Relaxed structures: amorphous Hf78Al17Sr5 oxynitride with 29% N

A learned potential made each cell by melting and quenching, and DFT then relaxed it at 0 K.

A cell of the glass, with its volume free (Al6Hf30N18O44Sr2), relaxed in r2SCAN+rVV10:
100
Lattice="10.7561 0 0 0 10.7561 0 0 0 10.7561" pbc="T T T"
N 2.769 0.05 0.134
Hf 3.594 3.836 0.2
O 1.737 2.75 0.294
Hf 8.628 1.617 0.494
Hf 0.814 6.74 0.482
O 0.026 0.492 0.625
O 5.1 9.612 0.77
Hf 8.579 4.833 0.88
O 4.712 2.212 0.974
O 2.39 8.032 1.103
Al 10.084 9.59 1.14
O 8.522 10.295 1.134
N 9.617 3.103 1.698
Hf 3.294 9.744 1.813
O 6.702 4.297 1.858
Hf 6.656 10.464 1.924
Hf 0.806 2.009 2.018
O 3.881 4.482 2.049
N 7.303 1.663 2.159
Al 5.804 2.748 2.259
O 0.486 5.987 2.265
O 8.373 6.199 2.454
O 5.471 7.143 2.663
O 10.47 8.841 2.656
Sr 2.967 6.559 2.853
N 2.148 0.426 3.025
O 1.479 3.58 2.986
O 7.451 9.062 3.229
N 5.058 10.451 3.303
O 10.235 1.116 3.496
Hf 8.668 2.54 3.547
Hf 6.535 5.568 3.48
Al 0.381 4.919 3.734
O 3.494 8.533 3.822
N 4.935 2.544 3.918
Hf 8.963 7.74 3.888
Hf 3.325 3.827 3.988
Hf 0.543 10.201 4.021
Hf 5.627 8.569 4.132
Hf 3.735 0.835 4.476
N 7.481 4.014 4.553
O 10.199 3.612 4.66
O 4.595 5.292 4.706
O 1.851 5.366 4.743
O 7.553 1.336 4.851
O 10.152 6.184 4.887
N 7.327 6.925 4.973
O 1.305 8.565 5.187
N 9.571 9.303 5.207
N 2.569 2.512 5.406
Al 3.068 8.438 5.562
O 0.934 0.263 5.825
Hf 6.349 2.734 5.809
O 4.818 7.659 5.859
Hf 8.707 4.98 6.018
O 3.595 10.063 6.007
Hf 8.261 10.66 6.005
Hf 0.595 2.327 6.11
O 4.815 1.422 6.425
N 6.528 9.591 6.358
Hf 0.985 5.944 6.539
O 9.618 1.379 6.68
Hf 4.09 5.811 6.706
O 2.597 7.247 6.815
Hf 0.221 9.214 6.789
Hf 6.709 7.588 6.941
Al 5.025 10.498 6.91
O 5.101 3.999 7.098
N 7.628 3.613 7.225
N 10.455 4.307 7.268
Hf 3.338 2.828 7.366
O 7.27 1.068 7.597
N 2.471 4.774 7.597
N 8.058 6.152 7.608
O 10.725 7.339 7.677
O 9.079 9.466 7.828
N 1.463 2.259 7.981
O 5.427 6.444 8.078
Hf 8.86 2.38 8.244
O 0.77 10.262 8.561
O 5.076 10.359 8.644
Hf 6.671 4.763 8.715
Hf 7.157 10.278 8.902
Hf 0.756 4.148 9.099
O 7.173 8.285 9.08
Hf 9.055 7.011 9.181
O 3.746 2.233 9.306
Al 10.027 9.862 9.321
O 8.937 0.506 9.472
Hf 1.432 1.123 9.734
O 10.344 2.54 9.682
O 7.845 3.265 10.045
O 5.059 4.711 10.003
N 10.135 5.531 10.218
Hf 4.577 0.708 10.325
O 7.51 5.971 10.263
O 2.1 5.35 10.455
N 10.194 8.427 10.469
O 6.669 0.593 10.558
Sr 5.388 7.211 10.666

A cell of the glass, with its volume free (Al7Hf31N19O46Sr2), relaxed in r2SCAN+rVV10:
105
Lattice="10.9159 0 0 0 10.9159 0 0 0 10.9159" pbc="T T T"
Hf 2.834 0.047 0.025
O 1.699 8.123 0.148
Hf 10.591 0.33 0.369
Hf 6.286 4.548 0.634
Al 8.753 2.712 0.676
O 3.889 9.448 0.743
O 7.236 9.292 0.79
Hf 0.508 5.117 0.866
N 10.145 9.201 0.88
O 2.468 5.761 0.971
N 4.357 3.865 1.07
N 4.929 6.624 1.256
O 7.095 2.642 1.411
O 1.346 10.49 1.535
Sr 5.603 0.222 1.729
O 9.752 4.092 1.678
O 3.049 1.216 1.837
O 9.741 1.507 1.892
Al 8.625 9.025 1.854
O 1.283 3.483 1.971
Hf 1.015 8.43 2.019
Al 3.545 6.111 2.41
Hf 3.254 3.113 2.511
N 0.058 6.582 2.505
N 7.068 5.065 2.556
Hf 6.287 7.105 2.637
O 8.329 7.43 2.563
Hf 9.031 5.579 3.135
Hf 10.793 2.795 3.278
N 2.673 7.59 3.256
O 8.813 10.022 3.32
Hf 1.94 0.333 3.381
O 4.878 2.397 3.42
O 5.929 9.045 3.432
Hf 6.888 3.084 3.491
O 7.019 0.866 3.653
O 2.983 4.958 3.714
O 0.887 9.501 3.796
Al 8.842 0.987 3.853
O 10.74 0.833 4.145
N 8.875 2.939 4.097
N 3.738 10.689 4.068
Hf 1.225 6.231 4.182
O 1.905 2.236 4.329
N 5.24 6.495 4.331
O 10.911 4.582 4.376
Hf 4.016 8.741 4.502
Hf 10.162 9.727 4.934
Hf 6.953 10.137 5.024
N 8.479 5.807 5.137
Hf 4.582 1.393 5.232
O 6.262 2.76 5.399
O 0.173 7.584 5.469
O 8.702 0.237 5.572
Hf 4.125 5.403 5.653
O 8.381 8.579 5.657
O 3.787 3.409 5.937
Hf 6.836 6.799 5.878
O 5.79 8.639 5.878
Hf 9.631 4.417 6.125
O 2.24 6.172 6.09
N 5.646 0.152 6.409
Hf 2.042 2.686 6.52
N 2.894 9.083 6.453
O 3.029 0.926 6.637
Al 1.631 7.796 6.564
O 5.945 4.971 6.76
O 10.882 9.792 6.801
Al 6.698 3.366 6.945
O 0.709 4.082 7.031
O 4.592 6.928 6.994
O 8.427 3.291 7.177
Hf 9.469 7.733 7.216
Hf 4.765 9.193 7.595
N 9.847 5.75 7.707
Hf 1.647 10.536 7.672
O 0.781 1.511 7.83
N 7.43 6.944 7.889
Sr 8.282 0.854 8.066
O 0.791 7.656 8.129
O 6.196 2.351 8.251
Hf 0.868 5.543 8.547
Hf 4.565 1.347 8.562
N 3.046 2.799 8.643
Hf 5.607 6.221 8.591
O 6.352 10.188 8.791
O 3.388 10.434 8.834
N 9.065 8.726 8.973
Al 1.302 2.46 9.281
O 2.974 6.061 9.264
N 5.036 8.029 9.369
Hf 8.69 5.683 9.467
O 0.838 10.193 9.586
O 5.299 4.58 9.669
Hf 7.112 8.651 9.795
N 1.09 4.112 10.004
Hf 10.796 8.359 10.002
Hf 3.332 4.289 10.213
O 9.221 1.448 10.342
N 10.469 6.279 10.29
O 8.148 4.028 10.445
O 4.493 1.128 10.513
O 7.105 6.49 10.468
O 1.26 1.455 10.691
Hf 3.676 7.605 10.839

A cell of the glass, with its volume free (Al6Hf30N18O44Sr2), relaxed in r2SCAN+rVV10:
100
Lattice="10.7953 0 0 0 10.7953 0 0 0 10.7953" pbc="T T T"
O 5.747 5.111 0.109
O 0.094 3.19 0.165
N 5.079 10.363 0.394
Hf 6.934 0.624 0.481
Hf 0.632 0.792 0.535
Hf 3.598 2.139 0.456
O 5.588 2.196 0.9
O 8.195 2.527 0.87
O 1.676 5.181 1.083
O 0.1 9.879 1.149
Al 7.68 6.817 1.235
O 3.628 6.997 1.241
Sr 1.154 7.803 1.229
O 3.927 4.15 1.535
Hf 5.985 3.994 1.843
Hf 4.591 8.933 1.787
N 2.183 1.761 1.867
O 6.347 7.668 2.04
Hf 0.971 3.486 2.068
O 7.666 5.195 2.06
O 9.177 7.289 2.145
O 7.756 0.402 2.272
O 10.541 1.615 2.261
N 2.921 9.683 2.658
Hf 8.817 2.372 2.93
O 10.043 4.09 2.911
Hf 3.266 5.763 2.998
Al 2.256 0.497 3.235
Sr 9.74 9.625 3.265
O 5.607 9.768 3.302
O 6.777 2.91 3.456
Hf 9.133 5.834 3.529
O 2.156 4.104 3.621
O 5.134 4.968 3.589
N 1.715 7.007 3.799
O 4.213 7.472 3.814
Hf 6.929 0.243 4.192
Hf 6.153 7.854 4.156
O 1.15 10.281 4.442
N 8.77 1.1 4.509
Hf 2.758 8.711 4.523
N 7.432 6.326 4.629
O 2.775 1.491 4.654
O 9.916 7.287 4.828
Hf 6.586 4.366 4.966
O 8.562 4.08 5.147
N 7.458 9.207 5.126
Hf 1.792 3.275 5.454
O 0.191 4.619 5.518
O 5.802 0.971 5.674
Hf 0.994 6.528 5.661
O 4.216 9.624 5.933
Al 0.836 0.215 6.011
O 0.305 1.926 5.965
O 2.61 5.198 6.12
Al 9.273 1.27 6.211
Hf 8.356 7.476 6.158
O 5.674 7.606 6.296
Hf 3.833 0.863 6.371
N 2.081 8.007 6.572
O 5.935 3.619 6.667
O 10.105 10.534 6.743
Hf 6.226 9.681 6.909
N 2.971 2.619 7.044
Hf 9.594 4.432 6.97
O 7.772 0.369 7.146
O 10.238 6.53 7.213
N 2.036 0.036 7.393
O 8.863 2.583 7.431
O 7.902 5.768 7.391
Hf 4.064 7.574 7.645
Hf 6.642 2.008 7.752
Hf 3.161 4.457 7.925
N 8.075 8.592 7.951
Al 1.483 9.081 8.002
N 5.081 0.706 8.134
O 0.814 3.844 8.068
N 4.692 5.777 8.54
Hf 1.589 1.8 8.553
N 5.397 8.769 8.68
Hf 9.13 10.393 8.654
O 10.672 8.891 8.823
Hf 6.641 5.37 9.029
Hf 9.473 7.126 9.008
O 2.819 8.666 9.099
O 7.06 3.458 9.174
O 9.5 4.71 9.167
O 2.265 5.955 9.159
N 10.467 1.134 9.428
Hf 4.052 10.27 9.447
O 7.759 1.165 9.454
Al 7.001 8.495 9.515
Hf 9.046 2.755 9.847
N 2.943 3.517 9.843
Hf 0.728 4.865 9.942
N 2.461 0.775 10.123
N 7.644 6.892 10.165
O 10.694 6.614 10.426
O 7.901 9.732 10.402
Hf 3.734 5.426 10.658

A cell of the glass, with its volume free (Al7Hf28N17O43Sr2), relaxed in r2SCAN+rVV10:
97
Lattice="10.7115 0 0 0 10.7115 0 0 0 10.7115" pbc="T T T"
O 2.819 3.274 0.136
Hf 5.874 4.723 0.168
O 5.222 10.478 0.172
O 5.035 7.577 0.593
N 2.628 8.685 0.604
O 6.465 2.906 0.753
O 10.191 4.372 0.805
Hf 6.659 8.932 0.91
O 10.217 8.812 0.968
N 7.638 5.282 1.053
Hf 3.505 10.599 1.203
Hf 8.507 3.221 1.503
O 4.533 5.096 1.545
N 1.91 5.435 1.679
O 7.184 0.053 1.809
Hf 3.191 7.043 1.835
O 9.71 1.494 1.993
O 3.727 1.694 2.096
Hf 3.264 3.643 2.228
O 1.563 10.566 2.225
O 9.808 6.857 2.645
Al 10.559 8.479 2.619
N 4.193 9.473 2.765
Hf 0.219 5.159 2.896
Hf 7.891 6.122 2.865
N 7.12 8.143 2.854
Al 8.428 0.518 2.978
Hf 0.626 1.454 3.119
O 1.385 3.295 3.129
O 1.54 7.941 3.093
O 7.65 2.206 3.196
N 9.049 4.358 3.308
N 9.776 9.827 3.692
Sr 5.399 1.358 3.938
Hf 5.179 8.092 3.927
O 4.195 3.559 4.036
N 3.762 6.588 3.959
Hf 2.397 9.624 3.978
O 6.303 5.681 4.074
O 7.403 0.033 4.646
Hf 8.128 8.848 4.627
O 1.838 0.719 4.701
N 10.131 1.761 4.82
Hf 8.597 3.043 4.836
O 0.542 5.697 4.809
Al 4.64 5.056 4.853
O 8.546 6.787 5.099
O 3.879 9.135 5.302
Hf 2.193 6.89 5.499
N 6.376 8.066 5.612
N 1.164 8.877 5.641
Al 6.862 6.309 5.688
Hf 10.559 10.604 5.699
O 6.907 2.492 5.893
Sr 1.949 2.866 6.106
O 3.214 5.049 6.114
O 5.231 0.345 6.391
O 8.757 4.361 6.496
N 5.811 5.1 6.515
Hf 9.828 6.001 6.454
O 8.948 9.685 6.54
Hf 7.264 0.576 6.734
Hf 5.077 8.841 7.031
O 0.968 6.071 7.15
N 3.218 7.568 7.225
O 0.866 0.556 7.364
Hf 2.125 9.566 7.42
O 8.878 1.652 7.455
Hf 6.796 3.663 7.695
Hf 4.214 5.736 7.834
O 6.855 9.6 7.866
Al 4.633 0.908 7.997
O 9.013 7.036 7.988
O 3.32 2.075 8.081
N 6.268 1.674 8.511
O 5.361 7.323 8.519
N 3.919 9.948 8.457
Al 1.383 6.817 8.652
Hf 8.513 8.936 8.74
Hf 10.085 1.519 8.945
N 1.377 8.577 8.942
O 5.237 4.334 9.006
O 0.83 2.986 9.128
O 7.851 4.61 9.135
O 10.011 10.27 9.285
Al 2.374 2.16 9.548
N 2.828 6.039 9.549
Hf 3.706 8.116 9.636
O 0.123 6.098 9.685
Hf 8.883 5.918 10.143
O 7.675 10.051 10.201
O 8.715 2.027 10.348
O 7.906 7.658 10.328
O 1.933 0.682 10.384
Hf 6.799 1.105 10.437
Hf 1.398 4.737 10.551
Hf 0.884 9.625 10.63

A cell of the glass, with its volume free (Al6Hf30N18O44Sr2), relaxed in r2SCAN+rVV10:
100
Lattice="10.8449 0 0 0 10.8449 0 0 0 10.8449" pbc="T T T"
O 0.807 7.847 0.109
Hf 3.998 5.737 0.187
Al 10.589 9.223 0.234
Hf 1.716 3.544 0.293
O 2.613 1.68 0.549
O 0.249 0.055 0.56
O 8.573 4.318 0.63
N 0.559 5.175 0.881
Hf 7.17 5.687 0.936
Hf 6.397 8.723 0.992
Al 9.976 1.299 1.052
O 7.865 10.111 1.12
Hf 4.573 2.342 1.279
O 0.211 2.61 1.365
N 3.408 4.064 1.361
O 6.624 2.78 1.632
O 2.578 9.487 1.647
O 10.055 8.625 1.834
N 2.855 6.75 1.878
Hf 0.743 6.987 1.973
Hf 10.038 4.282 2.101
O 5.427 5.958 2.069
O 7.479 7.403 2.366
O 9.27 1.067 2.628
Sr 1.738 0.619 2.741
O 4.371 0.95 2.705
N 5.281 8.863 2.691
O 7.837 4.807 3.029
Hf 8.946 9.894 3.025
Hf 3.668 5.136 3.151
Hf 3.264 8.371 3.201
Al 6.76 3.393 3.308
N 10.428 5.897 3.383
Al 5.835 7.198 3.374
N 4.999 3.628 3.746
O 1.282 8.317 3.657
O 10.624 3.223 3.885
Hf 5.382 10.641 3.968
Hf 8.565 6.464 4.058
N 7.377 10.281 4.337
O 10.445 10.609 4.388
O 7.65 2.422 4.532
N 4.097 6.751 4.547
O 2.334 4.46 4.561
O 9.278 8.341 4.576
Hf 9.576 1.677 4.698
O 6.714 7.224 4.912
N 3.919 9.541 4.929
O 2.383 1.378 5.085
Hf 3.863 2.739 5.202
Hf 0.165 4.606 5.4
Hf 0.382 8.507 5.409
O 9.14 5.528 5.699
N 5.105 1.138 5.801
O 1.107 6.695 5.969
Hf 5.08 8.122 6.111
Hf 8.199 9.467 6.075
Hf 2.98 5.766 6.197
O 8.772 0.685 6.388
Hf 6.882 1.822 6.418
N 9.876 3.079 6.422
Hf 3.101 10.797 6.424
O 1.415 9.685 6.673
N 3.833 3.932 6.852
O 9.918 8.931 7.004
O 1.391 4.464 7.128
O 6.584 3.624 7.181
N 6.801 8.687 7.252
N 4.461 6.665 7.475
Hf 8.464 4.989 7.562
O 4.376 9.636 7.587
Hf 9.522 1.949 8.031
N 3.126 1.349 8.139
Al 2.482 3.269 8.103
O 6.836 5.98 8.142
Hf 5.179 4.737 8.212
Al 0.13 9.715 8.164
O 0.101 0.615 8.415
N 7.336 1.055 8.405
O 9.514 6.278 8.369
Hf 4.954 0.407 8.947
Hf 6.11 7.703 8.894
O 8.653 3.516 8.962
Sr 0.703 5.986 9.197
O 1.107 2.794 9.322
O 1.462 9.539 9.335
O 3.244 4.265 9.484
O 9.618 9.452 9.593
Hf 1.876 0.725 9.693
O 2.848 6.778 9.807
O 6.242 9.695 9.894
Hf 8.016 10.609 9.882
O 3.625 10.43 10.169
N 5.432 1.881 10.303
Hf 7.203 2.909 10.404
N 5.893 4.828 10.368
O 8.795 1.501 10.643
O 7.351 7.332 10.595
O 4.827 7.826 10.733
Hf 2.799 8.601 10.689

A cell of the glass, with its volume free (Al7Hf31N19O46Sr2), relaxed in r2SCAN+rVV10:
105
Lattice="10.9484 0 0 0 10.9484 0 0 0 10.9484" pbc="T T T"
O 4.867 4.224 0.081
O 0.026 7.42 0.068
N 7.902 6.71 0.164
Al 9.466 0.626 0.353
Al 1.517 6.501 0.532
Al 1.469 0.417 0.632
Al 4.029 7.853 0.582
O 2.268 3.326 0.675
Hf 0.249 3.521 0.658
Hf 6.716 8.296 0.712
O 5.422 1.2 0.987
N 10.917 1.52 0.99
O 1.069 9.643 0.994
O 7.937 0.782 1.221
O 5.321 6.686 1.236
O 4.892 9.303 1.224
Hf 8.585 5.156 1.354
Hf 5.972 3.065 1.469
O 0.749 5.33 1.63
Hf 10.182 8.863 1.608
N 2.783 0.923 1.708
O 2.696 7.212 1.682
O 8.121 9.122 1.763
Al 2.816 2.648 2.26
N 9.673 3.559 2.32
O 7.002 4.636 2.534
Hf 4.28 10.932 2.548
O 4.271 3.692 2.653
N 10.065 10.586 2.719
O 9.392 6.246 2.96
Hf 7.881 10.908 3.138
Hf 10.627 1.599 3.154
O 1.388 3.037 3.25
Hf 5.437 5.894 3.165
O 0.203 8.212 3.278
N 6.473 2.207 3.44
O 6.85 7.25 3.472
Hf 0.141 5.101 3.569
Hf 2.292 7.871 3.581
O 3.275 9.587 3.61
O 6.026 10.256 3.805
Hf 8.213 3.289 3.865
O 3.598 1.353 4.21
N 8.857 1.388 4.33
O 1.901 5.923 4.267
N 4.221 7.196 4.284
O 8.497 9.261 4.336
Hf 10.608 9.756 4.62
O 0.713 0.621 4.701
Hf 4.894 2.831 4.664
O 10.508 3.481 4.761
Hf 8.646 7.224 4.764
Hf 5.788 8.491 4.832
N 5.435 4.866 5.063
O 8.183 4.88 5.248
Hf 1.593 2.428 5.408
O 10.455 6.103 5.392
O 1.403 8.619 5.42
O 3.078 3.736 5.519
Hf 3.596 5.711 5.644
Sr 3.094 10.303 5.972
N 7.049 7.311 6.087
O 9.864 8.438 6.058
O 5.326 2.316 6.548
Hf 9.853 4.384 6.543
O 5.118 9.188 6.613
Sr 7.439 1.161 6.69
Hf 6.723 5.235 6.784
O 2.207 1.223 6.929
Hf 0.403 7.439 6.903
N 0.568 3.196 7.039
O 2.16 5.976 7.182
O 4.672 6.587 7.223
O 10.297 0.184 7.488
N 8.266 3.562 7.581
O 7.578 9.781 7.575
Hf 6.335 8.161 7.915
N 10.587 5.695 8.061
O 1.85 8.402 8.073
Al 4.842 2.807 8.191
Hf 0.774 1.365 8.273
O 5.642 4.402 8.4
Hf 1.324 4.527 8.375
N 7.554 6.365 8.496
Hf 3.293 7.071 8.731
O 10.233 8.355 8.658
Hf 9.102 10.135 8.708
O 3.182 3.276 8.812
O 5.672 1.499 9.026
Hf 8.779 3.187 9.489
Hf 9.369 6.615 9.509
N 8.602 1.113 9.63
O 0.133 3.004 9.57
N 1.446 0.156 9.727
N 5.143 7.431 9.758
Hf 0.983 9.153 9.9
N 2.306 5.603 10.014
Hf 6.233 5.574 10.072
O 7.001 9.583 10.062
Hf 6.639 0.59 10.437
Al 3.276 4.069 10.423
O 2.719 8.222 10.385
O 9.81 4.824 10.617
O 9.832 9.908 10.684
N 7.407 3.751 10.944
